Relaxed structures: I-42m V3S(110) on F-43m InSb(110)

2 cells of V3S(110) on 2 of InSb(110), with [001] along [1-10]; the film is strained by +2.1% and −1.6% in the plane and −0.2% along its normal. The learned potential PET-MAD placed the film on the substrate, for up to three pairs of terminations. DFT then relaxed up to 6 Å on each side of the interface, with the rest of the substrate held and the rest of the film rigid, and the same atoms of each slab alone.

The interface (20 In, 16 S, 20 Sb and 48 V atoms), relaxed in r2SCAN+rVV10:
104
Lattice="4.6157 0 0 0 13.055 0 0 0 48" pbc="T T F"
Sb 0 5.098 6.712
Sb 0 11.625 6.712
In 2.305 3.734 7.529
In 2.305 10.262 7.529
In 0.006 6.472 9.213
In 0.006 13 9.213
Sb 2.314 1.583 9.307
Sb 2.314 8.11 9.307
In 2.308 3.264 11.582
Sb 0 4.896 11.582
In 2.308 9.791 11.582
Sb 0 11.423 11.582
In 0 0 13.89
Sb 2.308 1.632 13.89
In 0 6.528 13.89
Sb 2.308 8.159 13.89
In 2.308 3.264 16.197
Sb 0 4.896 16.197
In 2.308 9.791 16.197
Sb 0 11.423 16.197
In 0 0 18.505
Sb 2.308 1.632 18.505
In 0 6.528 18.505
Sb 2.308 8.159 18.505
In 2.308 3.264 20.813
Sb 0 4.896 20.813
In 2.308 9.791 20.813
Sb 0 11.423 20.813
In 0 0 23.121
Sb 2.308 1.632 23.121
In 0 6.528 23.121
Sb 2.308 8.159 23.121
Sb 0.191 11.355 25.331
In 2.064 3.37 25.367
In 2.527 9.754 25.429
Sb 4.418 5.062 25.509
Sb 1.982 1.559 27.571
In 4.258 12.836 27.635
In 0.879 6.455 27.825
Sb 2.637 8.884 28.206
V 0.181 9.113 29.86
V 2.359 2.612 30.004
V 1.287 0.353 30.059
V 1.295 4.958 30.142
V 3.605 6.872 30.109
V 3.627 11.46 30.095
S 3.614 4.511 30.308
S 1.3 11.098 30.418
S 3.579 0.702 30.555
S 1.259 7.195 30.682
V 2.49 9.171 31.103
V 0.177 2.651 31.172
V 0.147 5.301 32.32
V 2.384 1.522 32.45
V 2.425 3.915 32.408
V 0.098 10.444 32.383
V 2.439 11.842 32.358
V 0.132 0.095 32.483
V 2.469 6.61 32.53
V 0.074 8.077 32.473
V 0.197 2.767 33.616
V 2.504 9.301 33.615
S 3.611 4.695 34.286
S 1.286 11.209 34.287
S 3.623 0.888 34.354
S 1.314 7.422 34.368
V 1.31 0.449 34.783
V 1.295 5.082 34.769
V 3.62 6.986 34.797
V 3.597 11.609 34.763
V 2.494 2.782 35.07
V 0.186 9.31 35.07
V 0.188 2.782 36.395
V 2.495 9.31 36.395
V 3.606 0.491 36.672
V 3.599 5.074 36.67
V 1.298 7.019 36.672
V 1.292 11.601 36.67
S 1.31 0.894 37.087
S 1.304 4.673 37.094
S 3.618 7.422 37.087
S 3.612 11.2 37.094
V 2.545 2.782 37.803
V 0.237 9.31 37.803
V 2.395 0.218 39.007
V 0.139 1.563 39.03
V 0.137 3.995 39.031
V 2.395 5.337 39.013
V 0.087 6.746 39.007
V 2.447 8.091 39.03
V 2.444 10.523 39.031
V 0.087 11.864 39.013
V 2.505 2.778 40.257
V 0.198 9.305 40.257
V 3.63 0.406 41.061
V 3.627 5.153 41.063
V 1.322 6.933 41.061
V 1.319 11.681 41.063
S 1.355 0.941 41.229
S 1.352 4.616 41.222
S 3.663 7.469 41.229
S 3.659 11.143 41.222
V 4.592 2.777 41.358
V 2.284 9.305 41.358

The strained slab of I-42m V3S(110) alone (16 S and 48 V atoms), relaxed in r2SCAN+rVV10:
64
Lattice="4.6157 0 0 0 13.055 0 0 0 25.6" pbc="T T F"
V 2.268 2.871 7.213
V 4.576 9.398 7.213
V 1.265 0.497 7.345
S 3.62 1.022 7.302
S 3.62 4.718 7.304
V 1.266 5.242 7.342
V 3.573 7.025 7.345
S 1.312 7.55 7.302
S 1.312 11.245 7.304
V 3.574 11.77 7.342
V 0.169 2.868 8.227
V 2.477 9.396 8.227
V 0.1 0.309 9.459
V 2.411 1.668 9.484
V 2.411 4.073 9.481
V 0.1 5.428 9.455
V 2.408 6.836 9.459
V 0.103 8.195 9.484
V 0.103 10.6 9.481
V 2.408 11.955 9.455
V 0.215 2.872 10.695
V 2.522 9.4 10.695
S 3.626 0.994 11.404
S 3.622 4.753 11.401
S 1.318 7.521 11.404
S 1.315 11.28 11.401
V 1.307 0.552 11.842
V 1.305 5.192 11.843
V 3.615 7.079 11.842
V 3.612 11.72 11.843
V 2.494 2.873 12.141
V 0.186 9.4 12.141
V 0.188 2.873 13.466
V 2.496 9.4 13.466
V 3.606 0.582 13.742
V 3.6 5.164 13.74
V 1.298 7.109 13.742
V 1.292 11.692 13.74
S 1.31 0.985 14.158
S 1.304 4.763 14.165
S 3.618 7.512 14.158
S 3.612 11.29 14.165
V 2.545 2.873 14.874
V 0.237 9.4 14.874
V 2.395 0.309 16.077
V 0.139 1.653 16.1
V 0.137 4.086 16.101
V 2.396 5.427 16.084
V 0.087 6.836 16.077
V 2.447 8.181 16.1
V 2.445 10.613 16.101
V 0.088 11.955 16.084
V 2.506 2.868 17.328
V 0.198 9.396 17.328
V 3.63 0.496 18.132
V 3.627 5.243 18.134
V 1.323 7.024 18.132
V 1.319 11.771 18.134
S 1.356 1.032 18.299
S 1.352 4.706 18.293
S 3.663 7.559 18.299
S 3.66 11.234 18.293
V 4.592 2.868 18.428
V 2.284 9.395 18.428
